Relaxed point defects in SrLaGa4 (P6/mmm)

Each is one defect in a periodic cell, named by the atoms that it adds and removes. Nearby atoms may have rearranged, and its site needn't be the most stable one. Unless it was free, the lattice is the bulk crystal's, which may come from another functional.

One interstitial Cl atom (ClGa48La12Sr12), relaxed in r2SCAN with the lattice free:
73
Lattice="0 0 9.2577 12.9938 7.502 0 -12.9938 7.502 0" pbc="T T T"
Ga -2.177 1.276 2.368
Ga -4.336 2.521 2.419
Ga -8.66 5.007 2.368
Ga -4.324 5.017 2.368
Ga -0.01 5.028 2.368
Ga 4.345 5.028 2.368
Ga 8.658 5.017 2.368
Ga -6.467 6.255 2.434
Ga -2.168 6.276 2.419
Ga 2.167 6.303 2.434
Ga 6.502 6.276 2.419
Ga 10.802 6.255 2.434
Ga -6.483 8.778 2.368
Ga -2.164 8.772 2.404
Ga 2.167 8.779 2.368
Ga 6.498 8.772 2.404
Ga -4.324 10.023 2.419
Ga -0.001 10.016 2.419
Ga 4.335 10.016 2.419
Ga 0.001 12.509 2.368
Ga -0.043 2.546 2.605
Ga 4.377 2.546 2.605
Ga 2.167 13.722 2.605
Ga 2.167 1.27 2.964
La -6.495 3.761 4.597
La -2.248 3.819 4.597
La 6.583 3.819 4.597
La 2.167 3.894 4.597
La -8.554 7.459 4.597
La -4.322 7.526 4.597
La -0.006 7.526 4.597
La 4.341 7.526 4.597
La 8.656 7.526 4.597
La 12.888 7.459 4.597
La 2.167 11.175 4.597
La -2.164 11.263 4.597
Ga 2.167 1.27 6.23
Ga -0.043 2.546 6.589
Ga 4.377 2.546 6.589
Ga 2.167 13.722 6.589
Ga -2.177 1.276 6.826
Ga -4.336 2.521 6.774
Ga -8.66 5.007 6.826
Ga -4.324 5.017 6.826
Ga -0.01 5.028 6.826
Ga 4.345 5.028 6.826
Ga 8.658 5.017 6.826
Ga -6.467 6.255 6.759
Ga -2.168 6.276 6.774
Ga 2.167 6.303 6.759
Ga 6.502 6.276 6.774
Ga 10.802 6.255 6.759
Ga -6.483 8.778 6.826
Ga -2.164 8.772 6.79
Ga 2.167 8.779 6.826
Ga 6.498 8.772 6.79
Ga -4.324 10.023 6.774
Ga -0.001 10.016 6.774
Ga 4.335 10.016 6.774
Ga 0.001 12.509 6.826
Cl 2.167 1.27 9.226
Sr -6.489 3.754 9.226
Sr -2.159 3.768 9.226
Sr 6.494 3.768 9.226
Sr 2.167 4.006 9.226
Sr -8.457 7.403 9.226
Sr 12.791 7.403 9.226
Sr -4.312 7.524 9.226
Sr -0.01 7.536 9.226
Sr 4.344 7.536 9.226
Sr 8.646 7.524 9.226
Sr -2.171 11.256 9.226
Sr 2.167 11.278 9.226
